Relaxed structures: I4/mcm Ta2Ni(110) on C2/m TaAs2(10-1)

4 cells of Ta2Ni(110) on 3 of TaAs2(10-1), with [1-13] along [101]; the film is strained by +4.6% and +0.9% in the plane and −2.1% along its normal. The learned potential PET-MAD placed the film on the substrate, for up to three pairs of terminations. DFT then relaxed up to 6 Å on each side of the interface, with the rest of the substrate held and the rest of the film rigid, and the same atoms of each slab alone.

The interface (48 As, 24 Ni and 72 Ta atoms), relaxed in r2SCAN+rVV10:
144
Lattice="0 8.6994 0 -10.2184 0 0 0 0 40.32" pbc="T T F"
As -6.813 8.261 7.18
As -3.407 8.261 7.18
As -0.001 8.261 7.18
As -6.816 3.187 7.65
As -3.41 3.187 7.65
As -0.004 3.187 7.65
Ta -8.522 1.33 8.352
Ta -5.116 1.33 8.352
Ta -1.71 1.33 8.352
Ta -8.519 7.108 8.896
Ta -5.113 7.108 8.896
Ta -1.706 7.108 8.896
As -10.217 5.057 9.218
As -6.811 5.057 9.218
As -3.405 5.057 9.218
As -6.817 0.095 10.083
As -3.41 0.095 10.083
As -0.004 0.095 10.083
As -8.517 2.545 10.711
As -5.111 2.545 10.711
As -1.704 2.545 10.711
As -8.518 6.249 11.379
As -5.112 6.249 11.379
As -1.706 6.249 11.379
Ta -6.815 4.282 11.869
Ta -3.409 4.282 11.869
Ta -0.002 4.282 11.869
Ta -6.812 1.329 12.455
Ta -3.406 1.329 12.455
Ta 0 1.329 12.455
As -8.515 8.058 12.988
As -5.109 8.058 12.988
As -1.703 8.058 12.988
As -8.515 3.064 13.634
As -5.109 3.064 13.634
As -1.703 3.064 13.634
As -6.812 5.495 14.345
As -3.406 5.495 14.345
As 0 5.495 14.345
As -6.812 0.502 14.99
As -3.406 0.502 14.99
As 0 0.502 14.99
Ta -8.515 7.231 15.523
Ta -5.109 7.231 15.523
Ta -1.703 7.231 15.523
Ta -8.517 4.29 16.085
Ta -5.114 4.285 16.085
Ta -1.711 4.269 16.08
As -6.805 2.345 16.545
As -10.198 2.325 16.604
As -3.442 2.309 16.645
As -10.211 5.992 17.241
As -3.417 5.982 17.232
As -6.815 6.001 17.314
As -8.505 8.463 17.873
As -1.688 8.512 17.915
As -5.109 8.47 17.995
As -1.769 3.366 18.657
As -5.137 3.485 18.738
As -8.583 3.518 18.754
Ta -6.898 1.552 18.973
Ta -0.035 1.482 19.092
Ta -3.451 1.459 19.206
Ta -3.266 7.17 19.573
Ta -10.194 7.265 19.576
Ta -6.767 7.282 19.739
As -1.608 5.314 20.065
As -8.475 0.378 20.588
As -8.475 5.433 20.74
As -4.872 5.489 20.656
As -1.767 0.376 21.009
As -5.469 1.131 20.992
Ta -1.335 3.234 21.841
Ta -6.538 3.369 22.077
Ta -4.148 7.854 22.15
Ta -9.027 2.177 22.256
Ta -1.423 6.541 22.255
Ta -3.705 2.204 22.41
Ta -6.559 6.333 22.432
Ta -9.174 7.603 22.424
Ta -4.089 4.943 23.345
Ta -6.572 0.555 23.446
Ta -9.163 4.845 23.382
Ta -1.447 0.58 23.613
Ni -1.491 4.843 24.119
Ni -9.125 0.563 24.298
Ni -4.014 0.569 24.322
Ni -5.327 2.721 24.271
Ni -0.228 2.724 24.264
Ni -6.593 4.822 24.322
Ni -2.795 7.07 24.262
Ni -7.856 7.055 24.417
Ta -7.862 2.711 25.019
Ta -5.288 7.084 25.045
Ta -2.775 2.772 25.074
Ta -0.229 7.021 25.066
Ta -5.35 1.227 26.421
Ta -0.238 1.222 26.433
Ta -5.212 4.207 26.425
Ta -0.149 4.193 26.387
Ta -7.912 5.529 26.437
Ta -2.776 5.565 26.368
Ta -2.675 8.545 26.429
Ta -7.789 8.57 26.447
Ta -7.852 2.709 27.785
Ta -2.743 2.709 27.785
Ta -5.297 7.059 27.785
Ta -0.188 7.059 27.785
Ni -9.133 0.537 28.548
Ni -4.023 0.537 28.548
Ni -5.301 2.712 28.54
Ni -0.192 2.712 28.54
Ni -6.578 4.887 28.548
Ni -1.469 4.887 28.548
Ni -7.855 7.061 28.54
Ni -2.746 7.061 28.54
Ta -6.574 0.536 29.27
Ta -1.465 0.536 29.27
Ta -9.129 4.886 29.27
Ta -4.02 4.886 29.27
Ta -9.081 2.026 30.644
Ta -3.972 2.026 30.644
Ta -6.634 3.397 30.642
Ta -1.525 3.397 30.642
Ta -6.527 6.376 30.644
Ta -1.417 6.376 30.644
Ta -9.189 7.747 30.642
Ta -4.08 7.747 30.642
Ta -6.578 0.538 31.972
Ta -1.469 0.538 31.972
Ta -9.133 4.887 31.972
Ta -4.023 4.887 31.972
Ni -9.132 0.539 32.79
Ni -4.023 0.539 32.79
Ni -5.301 2.715 32.8
Ni -0.192 2.715 32.8
Ni -6.577 4.888 32.79
Ni -1.468 4.888 32.79
Ni -7.855 7.065 32.8
Ni -2.746 7.065 32.8
Ta -7.854 2.713 33.202
Ta -2.744 2.713 33.202
Ta -5.299 7.062 33.202
Ta -0.19 7.062 33.202

The strained slab of I4/mcm Ta2Ni(110) alone (24 Ni and 48 Ta atoms), relaxed in r2SCAN+rVV10:
72
Lattice="0 8.6994 0 -10.2184 0 0 0 0 24" pbc="T T F"
Ta -9.024 1.909 6.543
Ta -3.913 1.908 6.543
Ta -6.673 3.228 6.543
Ta -1.564 3.231 6.543
Ta -6.47 6.258 6.543
Ta -1.359 6.26 6.543
Ta -9.227 7.579 6.543
Ta -4.12 7.579 6.543
Ta -6.57 0.394 7.534
Ta -1.461 0.395 7.534
Ta -9.125 4.744 7.534
Ta -4.016 4.744 7.534
Ni -9.125 0.394 8.512
Ni -4.016 0.394 8.513
Ni -5.293 2.569 8.53
Ni -0.184 2.57 8.53
Ni -6.57 4.744 8.513
Ni -1.462 4.745 8.513
Ni -7.847 6.919 8.531
Ni -2.738 6.919 8.53
Ta -7.847 2.569 9.256
Ta -2.738 2.569 9.256
Ta -5.293 6.918 9.256
Ta -0.184 6.919 9.256
Ta -5.349 1.074 10.636
Ta -0.239 1.074 10.636
Ta -5.238 4.065 10.637
Ta -0.129 4.066 10.637
Ta -7.903 5.423 10.636
Ta -2.794 5.423 10.636
Ta -7.793 8.415 10.637
Ta -2.683 8.415 10.637
Ta -7.845 2.567 12.004
Ta -2.736 2.567 12.004
Ta -5.291 6.917 12.004
Ta -0.181 6.917 12.004
Ni -9.126 0.395 12.767
Ni -4.017 0.395 12.767
Ni -5.294 2.57 12.759
Ni -0.185 2.57 12.759
Ni -6.571 4.745 12.767
Ni -1.462 4.745 12.767
Ni -7.849 6.919 12.759
Ni -2.739 6.919 12.759
Ta -6.568 0.394 13.489
Ta -1.458 0.394 13.489
Ta -9.122 4.744 13.489
Ta -4.013 4.744 13.489
Ta -9.075 1.884 14.863
Ta -3.965 1.884 14.863
Ta -6.628 3.255 14.861
Ta -1.518 3.255 14.861
Ta -6.52 6.234 14.863
Ta -1.411 6.234 14.863
Ta -9.182 7.605 14.861
Ta -4.073 7.605 14.861
Ta -6.571 0.396 16.191
Ta -1.462 0.396 16.191
Ta -9.126 4.745 16.191
Ta -4.017 4.745 16.191
Ni -9.125 0.397 17.009
Ni -4.016 0.397 17.009
Ni -5.294 2.573 17.019
Ni -0.185 2.573 17.019
Ni -6.571 4.746 17.009
Ni -1.461 4.746 17.009
Ni -7.849 6.923 17.019
Ni -2.739 6.923 17.019
Ta -7.847 2.571 17.421
Ta -2.738 2.571 17.421
Ta -5.292 6.92 17.421
Ta -0.183 6.92 17.421

The interface (48 As, 24 Ni and 72 Ta atoms), relaxed in r2SCAN+rVV10:
144
Lattice="0 8.6994 0 -10.2184 0 0 0 0 40.32" pbc="T T F"
As -6.813 8.261 7.282
As -3.407 8.261 7.282
As -0.001 8.261 7.282
As -6.816 3.187 7.753
As -3.41 3.187 7.753
As -0.004 3.187 7.753
Ta -8.522 1.33 8.454
Ta -5.116 1.33 8.454
Ta -1.71 1.33 8.454
Ta -8.519 7.108 8.998
Ta -5.113 7.108 8.998
Ta -1.706 7.108 8.998
As -10.217 5.057 9.32
As -6.811 5.057 9.32
As -3.405 5.057 9.32
As -6.817 0.095 10.185
As -3.41 0.095 10.185
As -0.004 0.095 10.185
As -8.517 2.545 10.813
As -5.111 2.545 10.813
As -1.704 2.545 10.813
As -8.518 6.249 11.481
As -5.112 6.249 11.481
As -1.706 6.249 11.481
Ta -6.815 4.282 11.972
Ta -3.409 4.282 11.972
Ta -0.002 4.282 11.972
Ta -6.812 1.329 12.558
Ta -3.406 1.329 12.558
Ta 0 1.329 12.558
As -8.515 8.058 13.091
As -5.109 8.058 13.091
As -1.703 8.058 13.091
As -8.515 3.064 13.736
As -5.109 3.064 13.736
As -1.703 3.064 13.736
As -6.812 5.495 14.447
As -3.406 5.495 14.447
As 0 5.495 14.447
As -6.812 0.502 15.092
As -3.406 0.502 15.092
As 0 0.502 15.092
Ta -8.515 7.231 15.625
Ta -5.109 7.231 15.625
Ta -1.703 7.231 15.625
Ta -8.525 4.271 16.209
Ta -5.103 4.273 16.213
Ta -1.694 4.305 16.169
As -3.398 2.352 16.644
As -10.217 2.328 16.704
As -6.817 2.318 16.722
As -6.813 5.929 17.335
As -3.403 5.995 17.401
As -0.003 6.016 17.387
As -1.71 8.44 18.044
As -8.57 8.526 17.989
As -5.057 8.489 17.954
As -1.719 3.453 18.708
As -8.546 3.488 18.958
As -5.125 3.506 19.019
Ta -3.464 1.499 19.069
Ta -10.215 1.474 19.175
Ta -6.827 1.558 19.247
Ta -6.829 7.351 19.493
Ta -3.312 7.267 19.832
Ta -0.045 7.287 19.821
As -8.446 5.544 20.546
As -1.389 5.04 20.691
As -5.062 0.245 20.784
As -1.912 0.782 20.944
As -5.001 5.534 20.898
As -8.544 0.297 20.988
Ta -9.091 2.929 21.738
Ta -4.39 2.887 21.698
Ta -6.758 7.201 22.235
Ta -1.677 7.226 22.238
Ni -1.652 2.921 22.37
Ni -3.013 5.031 22.425
Ni -6.771 2.858 22.539
Ni -0.28 0.782 22.579
Ni -9.347 7.227 22.586
Ni -4.214 7.278 22.616
Ni -8.057 5.034 22.728
Ni -5.498 0.775 22.869
Ta -0.371 4.952 23.399
Ta -2.941 0.829 23.48
Ta -5.474 4.947 23.48
Ta -8.051 0.78 23.552
Ta -2.958 3.624 24.645
Ta -0.358 2.23 24.699
Ta -5.435 2.274 24.85
Ta -8.107 3.576 24.796
Ta -8.047 6.577 24.84
Ta -2.92 6.574 24.792
Ta -0.453 7.956 24.805
Ta -5.564 7.931 24.873
Ta -0.397 5.066 26.136
Ta -8.068 0.751 26.224
Ta -2.93 0.751 26.171
Ta -5.473 5.072 26.191
Ni -5.496 0.734 26.941
Ni -0.387 0.734 26.941
Ni -6.774 2.909 26.949
Ni -1.664 2.909 26.949
Ni -8.051 5.084 26.941
Ni -2.942 5.084 26.941
Ni -9.328 7.259 26.949
Ni -4.219 7.259 26.949
Ta -9.325 2.908 27.704
Ta -4.215 2.908 27.704
Ta -6.77 7.257 27.704
Ta -1.661 7.257 27.704
Ta -9.262 0.054 29.039
Ta -4.153 0.054 29.039
Ta -6.837 1.414 29.038
Ta -1.728 1.414 29.038
Ta -6.708 4.404 29.039
Ta -1.599 4.404 29.039
Ta -9.392 5.763 29.038
Ta -4.282 5.763 29.038
Ta -9.328 2.91 30.457
Ta -4.219 2.91 30.457
Ta -6.774 7.26 30.457
Ta -1.664 7.26 30.457
Ni -6.774 2.909 31.147
Ni -1.665 2.909 31.147
Ni -9.329 7.259 31.147
Ni -4.22 7.259 31.147
Ni -5.496 0.734 31.152
Ni -0.387 0.734 31.152
Ni -8.051 5.084 31.152
Ni -2.942 5.084 31.152
Ta -8.047 0.737 32.151
Ta -2.938 0.737 32.151
Ta -5.493 5.086 32.151
Ta -0.383 5.086 32.151
Ta -5.385 2.258 33.123
Ta -0.276 2.258 33.123
Ta -8.166 3.563 33.122
Ta -3.057 3.563 33.122
Ta -7.94 6.608 33.123
Ta -2.831 6.608 33.123
Ta -5.612 7.913 33.122
Ta -0.502 7.913 33.122

The strained slab of I4/mcm Ta2Ni(110) alone (24 Ni and 48 Ta atoms), relaxed in r2SCAN+rVV10:
72
Lattice="0 8.6994 0 -10.2184 0 0 0 0 24" pbc="T T F"
Ta -9.322 2.887 6.533
Ta -4.213 2.887 6.533
Ta -6.768 7.236 6.533
Ta -1.659 7.237 6.533
Ni -5.49 0.713 6.936
Ni -0.381 0.713 6.936
Ni -6.768 2.887 6.93
Ni -1.659 2.887 6.93
Ni -8.045 5.062 6.936
Ni -2.936 5.062 6.936
Ni -9.322 7.237 6.93
Ni -4.213 7.237 6.93
Ta -8.044 0.712 7.795
Ta -2.935 0.712 7.795
Ta -5.49 5.062 7.795
Ta -0.38 5.062 7.795
Ta -5.438 2.206 9.105
Ta -0.329 2.206 9.105
Ta -8.098 3.57 9.104
Ta -2.989 3.57 9.104
Ta -7.992 6.556 9.105
Ta -2.883 6.556 9.105
Ta -5.543 7.92 9.104
Ta -0.434 7.92 9.104
Ta -8.044 0.711 10.497
Ta -2.935 0.711 10.497
Ta -5.49 5.061 10.497
Ta -0.38 5.061 10.497
Ni -5.49 0.713 11.239
Ni -0.381 0.713 11.239
Ni -6.768 2.887 11.246
Ni -1.659 2.887 11.246
Ni -8.045 5.062 11.239
Ni -2.936 5.062 11.239
Ni -9.322 7.237 11.246
Ni -4.213 7.237 11.246
Ta -9.319 2.886 12.001
Ta -4.21 2.886 12.001
Ta -6.764 7.236 12.001
Ta -1.655 7.236 12.001
Ta -9.257 0.033 13.336
Ta -4.147 0.033 13.336
Ta -6.831 1.392 13.336
Ta -1.722 1.392 13.336
Ta -6.702 4.382 13.336
Ta -1.593 4.382 13.336
Ta -9.386 5.742 13.336
Ta -4.277 5.742 13.336
Ta -9.322 2.888 14.755
Ta -4.213 2.888 14.755
Ta -6.768 7.238 14.755
Ta -1.659 7.238 14.755
Ni -6.768 2.888 15.445
Ni -1.659 2.888 15.445
Ni -9.323 7.237 15.445
Ni -4.214 7.237 15.445
Ni -5.49 0.713 15.45
Ni -0.381 0.713 15.45
Ni -8.045 5.062 15.45
Ni -2.936 5.062 15.45
Ta -8.041 0.715 16.448
Ta -2.932 0.715 16.448
Ta -5.487 5.065 16.448
Ta -0.378 5.065 16.448
Ta -5.38 2.237 17.42
Ta -0.27 2.237 17.42
Ta -8.16 3.542 17.42
Ta -3.051 3.542 17.42
Ta -7.934 6.587 17.42
Ta -2.825 6.587 17.42
Ta -5.606 7.891 17.42
Ta -0.497 7.891 17.42

The interface (48 As, 24 Ni and 72 Ta atoms), relaxed in r2SCAN+rVV10:
144
Lattice="0 8.6994 0 -10.2184 0 0 0 0 40.32" pbc="T T F"
As -6.813 8.261 7.016
As -3.407 8.261 7.016
As -0.001 8.261 7.016
As -6.816 3.187 7.486
As -3.41 3.187 7.486
As -0.004 3.187 7.486
Ta -8.522 1.33 8.188
Ta -5.116 1.33 8.188
Ta -1.71 1.33 8.188
Ta -8.519 7.108 8.731
Ta -5.113 7.108 8.731
Ta -1.706 7.108 8.731
As -10.217 5.057 9.054
As -6.811 5.057 9.054
As -3.405 5.057 9.054
As -6.817 0.095 9.919
As -3.41 0.095 9.919
As -0.004 0.095 9.919
As -8.517 2.545 10.546
As -5.111 2.545 10.546
As -1.704 2.545 10.546
As -8.518 6.249 11.215
As -5.112 6.249 11.215
As -1.706 6.249 11.215
Ta -6.815 4.282 11.705
Ta -3.409 4.282 11.705
Ta -0.002 4.282 11.705
Ta -6.812 1.329 12.291
Ta -3.406 1.329 12.291
Ta 0 1.329 12.291
As -8.515 8.058 12.824
As -5.109 8.058 12.824
As -1.703 8.058 12.824
As -8.515 3.064 13.469
As -5.109 3.064 13.469
As -1.703 3.064 13.469
As -6.812 5.495 14.18
As -3.406 5.495 14.18
As 0 5.495 14.18
As -6.812 0.502 14.825
As -3.406 0.502 14.825
As 0 0.502 14.825
Ta -8.515 7.231 15.358
Ta -5.109 7.231 15.358
Ta -1.703 7.231 15.358
Ta -8.527 4.279 15.906
Ta -5.108 4.267 15.902
Ta -1.688 4.275 15.896
As -6.828 2.295 16.45
As -3.385 2.294 16.446
As -10.206 2.28 16.472
As -10.21 6.046 17.111
As -6.806 5.995 17.077
As -3.405 6.007 17.055
As -5.119 8.474 17.738
As -8.506 8.417 17.912
As -1.669 8.466 17.938
As -8.538 3.394 18.411
As -5.118 3.417 18.434
As -1.675 3.387 18.394
Ta -6.826 1.48 18.997
Ta -3.428 1.513 19
Ta -10.193 1.432 19.07
Ta -6.754 7.163 19.501
Ta -3.44 7.214 19.451
Ta -10.136 7.206 19.707
As -1.675 5.372 19.807
As -4.991 5.245 20.014
As -8.494 5.256 20.022
As -5.126 0.186 20.502
Ni -8.881 0.363 21.139
As -2.454 2.445 21.388
As -7.639 2.476 21.405
Ni -10.17 2.407 21.526
Ni -5.083 2.375 21.504
Ni -6.579 4.775 21.57
Ni -3.311 0.266 21.748
Ni -2.263 6.778 21.664
Ni -7.974 6.854 21.733
Ni -1.311 4.561 21.838
Ta -0.921 0.115 22.264
Ta -3.962 4.706 22.387
Ta -6.665 0.176 22.472
Ta -9.038 4.571 22.504
Ta -6.352 3.159 23.74
Ta -3.786 7.411 23.741
Ta -8.859 1.763 23.795
Ta -3.775 1.785 23.798
Ta -6.297 6.108 23.764
Ta -1.26 3.079 23.851
Ta -1.128 6.086 23.875
Ta -8.944 7.537 23.868
Ta -1.196 0.243 25.103
Ta -3.785 4.616 25.113
Ta -6.306 0.278 25.157
Ta -8.873 4.585 25.196
Ni -3.76 0.249 25.869
Ni -8.881 0.279 25.939
Ni -10.159 2.417 25.937
Ni -5.06 2.446 25.91
Ni -6.328 4.616 25.9
Ni -1.23 4.593 25.928
Ni -7.596 6.788 25.913
Ni -2.509 6.786 25.908
Ta -7.602 2.433 26.675
Ta -2.493 2.433 26.675
Ta -10.157 6.783 26.675
Ta -5.048 6.783 26.675
Ta -10.212 0.943 28.05
Ta -5.103 0.943 28.05
Ta -10.107 3.923 28.05
Ta -4.997 3.923 28.05
Ta -7.657 5.293 28.05
Ta -2.548 5.293 28.05
Ta -7.552 8.272 28.05
Ta -2.443 8.272 28.05
Ta -7.602 2.433 29.387
Ta -2.492 2.433 29.387
Ta -10.156 6.783 29.387
Ta -5.047 6.783 29.387
Ni -8.882 0.257 30.186
Ni -3.773 0.257 30.186
Ni -10.16 2.431 30.181
Ni -5.05 2.431 30.181
Ni -6.327 4.606 30.186
Ni -1.218 4.606 30.186
Ni -7.605 6.781 30.181
Ni -2.496 6.781 30.181
Ta -6.329 0.257 30.886
Ta -1.22 0.257 30.886
Ta -8.883 4.607 30.886
Ta -3.774 4.607 30.886
Ta -8.846 1.733 32.282
Ta -3.737 1.733 32.282
Ta -6.363 3.128 32.282
Ta -1.254 3.128 32.282
Ta -6.292 6.083 32.282
Ta -1.183 6.083 32.282
Ta -8.917 7.478 32.282
Ta -3.808 7.478 32.282
Ta -6.327 0.256 33.387
Ta -1.218 0.256 33.387
Ta -8.882 4.606 33.387
Ta -3.773 4.606 33.387

The strained slab of I4/mcm Ta2Ni(110) alone (24 Ni and 48 Ta atoms), relaxed in r2SCAN+rVV10:
72
Lattice="0 8.6994 0 -10.2184 0 0 0 0 25.6" pbc="T T F"
Ni -8.862 0.262 6.992
Ni -3.753 0.262 6.992
Ni -10.141 2.436 6.981
Ni -5.031 2.437 6.981
Ni -6.306 4.613 6.991
Ni -1.197 4.612 6.993
Ni -7.587 6.786 6.981
Ni -2.477 6.786 6.981
Ta -6.305 0.258 7.729
Ta -1.197 0.259 7.73
Ta -8.856 4.604 7.73
Ta -3.751 4.608 7.729
Ta -8.806 1.749 9.016
Ta -3.697 1.75 9.016
Ta -6.361 3.119 9.016
Ta -1.252 3.119 9.017
Ta -6.252 6.099 9.016
Ta -1.142 6.099 9.016
Ta -8.915 7.469 9.016
Ta -3.806 7.469 9.016
Ta -6.305 0.259 10.368
Ta -1.196 0.258 10.369
Ta -8.86 4.608 10.369
Ta -3.751 4.608 10.369
Ni -8.86 0.259 11.123
Ni -3.751 0.259 11.123
Ni -10.137 2.434 11.125
Ni -5.028 2.434 11.125
Ni -6.305 4.609 11.123
Ni -1.196 4.609 11.123
Ni -7.583 6.783 11.125
Ni -2.474 6.783 11.125
Ta -7.582 2.433 11.884
Ta -2.473 2.433 11.884
Ta -10.137 6.783 11.884
Ta -5.027 6.783 11.884
Ta -10.192 0.944 13.259
Ta -5.083 0.944 13.259
Ta -10.086 3.923 13.259
Ta -4.977 3.923 13.259
Ta -7.637 5.293 13.259
Ta -2.528 5.293 13.259
Ta -7.532 8.273 13.259
Ta -2.422 8.273 13.259
Ta -7.581 2.433 14.596
Ta -2.472 2.433 14.596
Ta -10.136 6.783 14.596
Ta -5.027 6.783 14.596
Ni -8.862 0.257 15.395
Ni -3.753 0.257 15.395
Ni -10.139 2.432 15.39
Ni -5.03 2.432 15.39
Ni -6.307 4.607 15.395
Ni -1.198 4.607 15.395
Ni -7.585 6.781 15.39
Ni -2.476 6.781 15.39
Ta -6.308 0.257 16.095
Ta -1.199 0.257 16.095
Ta -8.863 4.607 16.095
Ta -3.754 4.607 16.095
Ta -8.826 1.734 17.491
Ta -3.717 1.734 17.491
Ta -6.343 3.128 17.491
Ta -1.233 3.128 17.491
Ta -6.272 6.083 17.491
Ta -1.163 6.083 17.491
Ta -8.897 7.478 17.491
Ta -3.788 7.478 17.491
Ta -6.307 0.256 18.596
Ta -1.198 0.256 18.596
Ta -8.862 4.606 18.596
Ta -3.753 4.606 18.596
